Relaxed structures: Hf3Rh on amorphous SiO2

The learned potential PET-MAD made the oxide and the electrode by melting and quenching. DFT then relaxed the atoms toward forces of 0.1 eV/Å.

A periodic stack of oxide and electrode (Hf45O68Rh15Si34), relaxed in r2SCAN:
162
Lattice="10.5 0 0 0 10.5 0 0 0 24.7343" pbc="T T T"
Si 7.023 4.515 0.068
Si 4.187 5.598 0.285
O 8.102 9.816 0.323
O 5.572 9.294 0.395
O 5.74 5.336 0.513
O 3.347 4.276 0.746
Si 0.683 6.902 0.69
Si 4.257 10.246 0.716
O 0.992 5.297 0.758
O 9.579 7.124 0.79
O 8.212 4.837 1.084
O 3.787 6.822 1.218
Si 10.242 2.19 1.397
O 1.297 2.667 1.4
Si 1.907 4.182 1.502
O 4.421 1.091 1.646
O 3.274 9.364 1.622
O 9.972 0.599 1.657
Si 8.727 6.179 1.789
Si 8.536 10.327 1.812
O 1.459 7.606 1.932
Si 3.047 7.873 2.174
O 7.444 0.919 2.318
O 7.443 6.955 2.382
O 9.417 2.986 2.551
O 9.798 5.853 2.945
O 5.825 2.877 3.021
O 8.554 9.204 2.979
Si 4.544 1.812 3.086
O 2.032 4.423 3.114
Si 6.868 1.716 3.586
Si 7.662 7.985 3.623
O 3.656 7.733 3.659
O 3.17 2.228 3.825
O 6.22 8.482 4.138
O 5.499 0.857 4.152
Si 9.436 3.067 4.169
Si 2.017 3.333 4.334
O 0.496 2.689 4.52
O 8.103 2.103 4.604
Si 9.618 5.961 4.559
O 8.535 7.185 4.755
Si 4.794 7.992 4.808
O 8.976 4.455 4.857
O 0.528 6.031 5.279
O 5.102 6.693 5.702
O 2.408 3.943 5.784
O 4.216 9.203 5.76
Hf 4.78 0.686 6.399
Hf 0.996 5.292 7.111
Hf 7.195 2.129 7.321
Hf 3.466 3.363 7.503
Hf 5.664 6.045 7.516
Hf 3.338 8.929 7.757
Si 9.724 6.99 7.993
Hf 6.929 9.64 8.163
Hf 1.736 1.124 8.636
Hf 8.587 4.457 8.649
Rh 9.602 1.833 8.874
Rh 7.542 7.26 8.865
Rh 3.621 5.417 9.08
Hf 9.889 9.563 9.116
Hf 4.707 0.57 9.287
Hf 5.685 3.581 9.495
Hf 1.653 7.18 9.483
Hf 4.8 7.878 9.939
Hf 0.978 3.977 9.957
Hf 7.581 1.325 10.328
Hf 9.691 6.404 10.685
Hf 2.541 9.749 10.929
Hf 3.145 2.248 11.11
Hf 6.708 5.949 11.077
Hf 7.631 8.91 11.231
Hf 0.149 1.295 11.449
Rh 10.415 8.973 11.553
Hf 8.756 3.784 11.767
Hf 3.794 5.108 11.906
Rh 5.691 2.979 12.045
Hf 1.464 7.13 12.596
Hf 5.208 0.338 12.666
Rh 8.184 0.515 12.862
Hf 4.649 7.804 12.855
Hf 0.986 4.076 13.125
Hf 8.665 6.481 13.306
Rh 2.16 1.364 13.461
Rh 7.024 8.593 13.855
Hf 9.682 9.184 14.052
Hf 7.162 2.458 14.271
Hf 6.052 5.478 14.321
Hf 3.974 2.992 14.365
Hf 2.361 9.387 14.464
Hf 10.288 1.546 14.714
Hf 3.091 6.034 14.832
Rh 4.528 0.513 15.263
Rh 0.326 6.949 15.256
Hf 9.273 4.583 15.454
Rh 1.185 3.488 15.811
Hf 5.136 8.51 15.753
Hf 8.011 7.442 16.218
Hf 7.702 10.441 16.182
Rh 6.622 4.122 16.382
Rh 8.758 2.374 16.538
Rh 3.678 3.93 16.738
Hf 2.397 1.151 16.838
Hf 0.293 9.13 16.751
Rh 2.701 7.723 16.859
Hf 5.454 1.924 17.281
Hf 1.418 5.626 17.363
Hf 5.055 6.025 17.405
O 6.946 0.663 18.158
O 3.526 0.759 18.523
O 9.344 1.074 18.649
Si 7.096 8.145 18.833
Si 0.464 1.192 18.974
O 6.372 6.575 19.091
Si 7.925 1.096 19.4
O 1.691 5.087 19.47
O 5.253 2.013 19.66
O 0.426 2.709 19.794
O 6.075 9.052 19.909
Si 3.812 1.319 19.995
O 7.631 2.604 19.977
O 5.691 4.494 20.25
O 0.568 0.123 20.264
Si 1.647 3.569 20.329
O 8.166 8.048 20.251
O 2.913 2.598 20.418
Si 6.176 3.001 20.549
Si 6.565 5.828 20.53
O 7.903 0.166 20.727
O 8.064 5.337 20.874
Si 1.951 5.912 20.929
O 3.444 6.484 20.971
Si 7.287 9.185 21.037
O 3.984 0.37 21.289
O 0.956 7.098 21.306
O 1.724 4.484 21.707
O 5.896 6.673 21.735
Si 0.493 10.384 21.841
O 5.89 2.746 22.113
Si 4.378 6.96 22.214
Si 8.735 5.184 22.339
O 10.043 9.126 22.312
O 1.899 9.789 22.335
O 9.727 3.899 22.396
O 4.187 8.527 22.533
Si 3.462 9.978 22.544
O 0.215 1.316 22.579
Si 0.113 7.625 22.604
O 7.076 9.026 22.67
O 8.208 1.84 22.795
O 9.428 6.555 22.774
Si 9.662 2.428 23.087
Si 6.724 2.094 23.326
O 7.488 4.944 23.325
O 3.96 6.031 23.472
O 6.146 0.665 23.679
O 3.609 0.144 24.016
O 1.046 7.513 23.951
Si 6.78 9.745 24.109
O 9.727 2.63 24.68
O 6.664 2.949 24.69

A periodic stack of oxide and electrode (Hf45O68Rh15Si34), relaxed in r2SCAN:
162
Lattice="10.5 0 0 0 10.5 0 0 0 26.6936" pbc="T T T"
O 7.262 6.87 0.066
O 2.52 6.692 0.345
O 5.827 4.612 0.417
Si 3.769 7.689 0.626
Si 5.5 3.061 0.73
O 6.942 2.339 0.922
O 9.586 3.042 1.055
Si 6.309 6.012 1.067
Si 0.496 3.844 1.222
O 4.977 6.886 1.338
O 8.182 8.955 1.435
O 1.757 2.853 1.47
O 3.447 8.936 1.585
Si 8.293 2.413 1.834
O 4.46 2.921 1.965
O 8.65 0.919 2.288
Si 2.983 2.416 2.435
O 7.167 5.737 2.404
O 2.969 0.81 2.539
O 0.33 4.878 2.452
Si 8.732 9.857 2.654
O 10.281 9.473 2.895
Si 3.306 9.786 2.943
O 7.931 3.308 3.128
Si 7.605 4.805 3.662
O 0.401 7.099 3.833
O 2.168 9.065 3.815
O 2.735 3.106 3.866
Si 0.057 5.535 3.901
O 4.616 9.782 3.899
Si 0.633 8.666 4.003
O 7.942 9.548 4.028
O 8.997 5.356 4.308
O 6.385 4.756 4.696
O 0.888 1.156 4.968
O 1.086 4.872 4.968
Si 2.495 4.092 5.117
O 3.758 5.062 5.289
Si 4.796 10.364 5.409
O 6.302 0.499 5.48
O 0.224 9.12 5.517
Si 7.625 10.03 5.556
O 3.539 0.881 5.676
Si 5.303 5.271 5.811
Si 0.028 0.156 5.982
O 5.554 6.848 6.012
O 8.937 0.411 6.086
Si 2.096 1.474 6.068
O 2.291 3.055 6.392
O 7.312 8.75 6.481
O 4.731 9.292 6.619
O 5.516 4.353 7.126
O 1.119 0.649 7.207
Si 6.023 7.899 7.238
Hf 7.063 4.487 8.421
Hf 4.455 9.816 8.678
Hf 2.361 7.579 8.756
Hf 0.701 4.929 9.134
Hf 3.834 3.544 9.329
Hf 1.689 0.136 9.382
Hf 8.525 7.143 9.368
Hf 9.555 1.796 9.591
Hf 5.51 7.219 9.784
Hf 7.176 9.924 10.041
Rh 9.767 9.678 10.141
Rh 5.954 4.791 10.621
Hf 8.902 4.396 10.717
Hf 6.813 2.324 10.9
Hf 2.929 5.737 10.941
Hf 4.026 1.118 11.108
Hf 0.415 7.389 11.066
Hf 3.224 8.785 11.268
Hf 1.501 2.913 11.422
Rh 7.859 6.823 12.043
Rh 0.172 4.947 12.455
Hf 9.266 1.854 12.576
Hf 8.62 9.245 12.575
Hf 5.677 9.488 12.621
Hf 0.946 10.376 12.589
Hf 4.462 3.543 12.763
Hf 5.161 6.61 12.855
Hf 7.436 4.452 13.398
Rh 1.937 8.104 13.544
Hf 6.573 1.428 13.81
Hf 2.371 5.448 13.802
Hf 3.479 0.742 14.057
Hf 9.977 6.839 14.121
Rh 0.851 1.32 14.815
Hf 10.342 3.695 14.88
Hf 6.987 8.063 15.158
Hf 3.955 8.24 15.283
Hf 8.961 0.318 15.402
Rh 4.907 2.669 15.418
Hf 5.091 5.349 15.517
Rh 8.228 5.566 15.732
Hf 1.192 9.301 15.889
Rh 1.941 6.424 16.141
Rh 9.392 8.116 16.338
Hf 7.386 3.131 16.359
Hf 2.524 3.732 16.422
Hf 5.659 0.323 16.645
Rh 2.887 0.792 16.716
Hf 10.359 5.633 17.296
Rh 5.553 8.156 17.515
Hf 0.525 1.671 17.583
Rh 8.389 1.277 17.873
Hf 6.864 5.996 17.904
Rh 5.199 4.038 18.025
Hf 8.014 9.25 18.084
Hf 3.639 6.314 18.16
Hf 3.391 9.454 18.615
Hf 3.819 2.016 18.807
Rh 5.752 0.121 19.122
O 10.484 6.448 19.374
Hf 6.781 2.461 19.472
O 2.509 7.59 19.566
O 1.274 1.64 19.949
O 0.239 4.01 20.139
Si 1.098 7.393 20.261
Si 2.354 0.416 20.742
Si 10.338 5.442 20.697
O 0.216 8.653 20.731
Si 0.525 2.662 20.97
O 9.613 2.145 21.445
O 8.912 5.461 21.408
O 3.326 1.668 21.461
O 1.018 6.262 21.486
O 7.136 2.055 21.651
O 1.24 0.101 22.046
O 9.017 10.195 22.005
Si 8.549 1.215 22.143
Si 0.026 9.532 22.085
O 1.323 3.04 22.323
O 6.723 6.558 22.305
Si 2.876 2.714 22.636
O 3.64 4.143 22.636
O 3.929 6.792 22.575
Si 8.025 5.707 22.738
Si 7.072 2.733 23.216
Si 5.447 6.968 23.21
O 7.578 4.247 23.29
O 10.487 8.611 23.406
Si 3.684 5.467 23.556
O 8.231 1.67 23.694
O 5.641 2.478 23.821
O 8.886 6.507 23.837
O 5.747 8.424 23.817
O 3.103 2.058 24.104
O 5.153 5.735 24.287
Si 9.83 7.641 24.522
O 2.512 5.438 24.654
O 4.762 0.152 24.768
Si 4.545 1.734 24.758
Si 5.304 9.201 25.168
O 0.522 6.953 25.334
O 8.962 8.491 25.588
Si 1.617 5.94 25.914
O 4.165 8.307 25.875
O 4.7 2.369 26.21
O 6.565 9.365 26.155
O 0.85 4.684 26.577
Si 7.769 8.414 26.674

A periodic stack of oxide and electrode (Hf45O68Rh15Si34), relaxed in r2SCAN:
162
Lattice="10.5 0 0 0 10.5 0 0 0 27.8344" pbc="T T T"
Si 9.08 7.783 0.94
O 2.968 0.517 1.043
Si 6.188 9.171 0.985
O 7.626 8.465 1.173
O 10.17 8.943 1.2
Si 5.391 1.676 1.42
O 6.126 0.235 1.525
O 6.102 3.073 1.95
O 5.206 8.248 1.887
O 9.502 6.633 2.038
O 0.765 0.587 2.075
Si 2.305 1.046 2.479
Si 10.271 9.924 2.458
O 4.145 2.011 2.562
O 3.884 4.741 2.597
O 1.635 6.269 2.729
O 8.785 10.455 2.897
Si 4.849 3.503 2.959
O 10.422 4.362 3.011
Si 0.074 5.959 3.076
O 1.74 2.429 3.245
Si 5.233 7.784 3.415
Si 2.954 5.745 3.535
O 2.893 10.469 3.582
O 3.845 7.078 3.811
O 0.34 9.201 3.825
O 9.481 2.217 3.89
Si 0.362 3.072 3.887
O 6.443 6.783 3.886
Si 8.628 0.903 4.206
O 5.508 9.119 4.327
O 7.054 1.153 4.532
O 5.341 3.674 4.468
O 10.347 6.386 4.648
O 2.56 4.991 4.89
Si 3.113 0.075 5.169
Si 0.268 9.814 5.323
O 4.329 1.183 5.359
O 0.656 3.394 5.448
O 9.385 0.151 5.464
Si 6.898 6.695 5.452
O 1.572 0.203 5.746
Si 5.926 1.251 5.697
O 8.289 7.469 5.723
O 7.029 5.138 5.862
Si 5.271 9.004 5.937
Si 5.786 4.071 5.992
Si 9.834 7.073 6.002
O 3.681 9.308 6.063
Si 1.954 4.098 6.223
O 0.214 8.482 6.297
O 5.821 7.559 6.367
O 6.258 2.585 6.559
O 6.117 10.316 6.589
O 4.707 4.78 6.892
O 9.908 6.38 7.463
Hf 3.428 4.464 8.402
Hf 0.704 8.604 8.592
Hf 6.906 0.012 8.722
Hf 3.067 1.368 9.014
Hf 0.409 5.155 9.034
Hf 8.401 7.024 9.174
Hf 9.789 1.3 9.396
Hf 7.326 3.456 9.71
Rh 9.098 9.361 9.884
Rh 1.437 2.907 10.098
Rh 6.394 8.532 10.23
Rh 2.799 6.237 10.29
Hf 3.514 8.724 10.314
Rh 1.312 10.356 10.373
Rh 5 0.557 10.513
Hf 5.678 6.029 10.59
Rh 8.981 5.185 10.886
Hf 4.581 3.286 11.017
Hf 0.538 7.366 11.283
Hf 7.472 0.97 11.488
Hf 9.785 2.864 11.884
Hf 1.801 4.579 12.159
Hf 2.767 1.464 12.277
Hf 8.091 7.626 12.321
Hf 5.381 9.29 12.547
Hf 10.026 10.196 12.509
Hf 6.94 4.074 12.704
Hf 3.891 6.667 13.067
Hf 2.385 9.256 13.358
Hf 9.509 5.102 13.883
Hf 5.845 1.416 14.003
Rh 6.246 6.522 13.976
Hf 4.025 3.797 14.093
Hf 0.107 7.729 14.141
Rh 7.819 9.764 14.125
Hf 8.724 2.13 14.638
Hf 0.959 2.736 14.843
Hf 1.928 5.64 15.194
Hf 3.253 0.81 15.315
Hf 5.239 8.952 15.377
Hf 10.438 10.203 15.649
Hf 8.008 7.383 15.704
Hf 7.037 4.268 15.81
Hf 4.806 6.12 16.5
Hf 2.462 8.528 16.719
Hf 7.296 0.753 16.845
Rh 5.12 2.428 16.75
Hf 10.037 4.768 16.813
Rh 10.441 7.535 16.809
Hf 2.656 3.369 17.227
Rh 1.809 0.705 17.454
Hf 10.072 1.824 17.683
Rh 6.364 8.709 17.744
Rh 2.495 5.989 17.764
Rh 7.941 3.236 17.949
Hf 4.467 0.173 17.981
Hf 7.437 6.029 18.322
Hf 8.916 9.005 18.312
Hf 5.483 4.075 18.666
Hf 4.748 7.437 19.348
O 9.292 8.633 20.455
O 3.903 8.474 20.874
O 1.426 7.774 20.978
Si 0.236 8.742 21.345
O 0.609 10.302 21.398
O 3.316 6.035 21.525
Si 6.202 6.459 21.575
O 7.893 6.603 21.662
Si 2.874 7.595 21.721
Si 8.508 8.072 21.875
O 5.604 4.936 22.066
O 0.998 2.212 22.298
O 3.227 3.637 22.479
Si 4.065 5.021 22.571
O 7.514 9.096 22.636
Si 0.542 0.723 22.721
O 9.95 8.146 22.657
O 5.827 7.273 23.058
Si 1.81 3.306 23.183
O 2.714 7.817 23.329
O 0.943 4.654 23.535
O 9.625 0.648 23.581
Si 6.643 8.416 23.861
O 1.344 10.45 23.957
O 3.92 5.607 24.084
O 2.095 2.571 24.591
Si 3.128 6.919 24.635
O 5.672 9.441 24.676
Si 10.466 0.025 24.882
Si 0.635 5.312 25.014
O 9.852 6.304 25.008
O 7.726 7.832 24.951
O 1.854 6.303 25.428
O 9.967 9.114 25.498
Si 9.188 7.658 25.637
O 3.914 7.849 25.706
Si 1.202 2.525 25.938
O 0.159 1.251 25.957
O 0.504 4.01 26.032
Si 4.721 9.229 25.989
O 3.686 10.456 26.319
O 2.297 2.224 27.081
O 9.127 7.32 27.233
O 5.687 9.096 27.291
Si 3.406 1.108 27.438
O 4.83 1.857 27.752
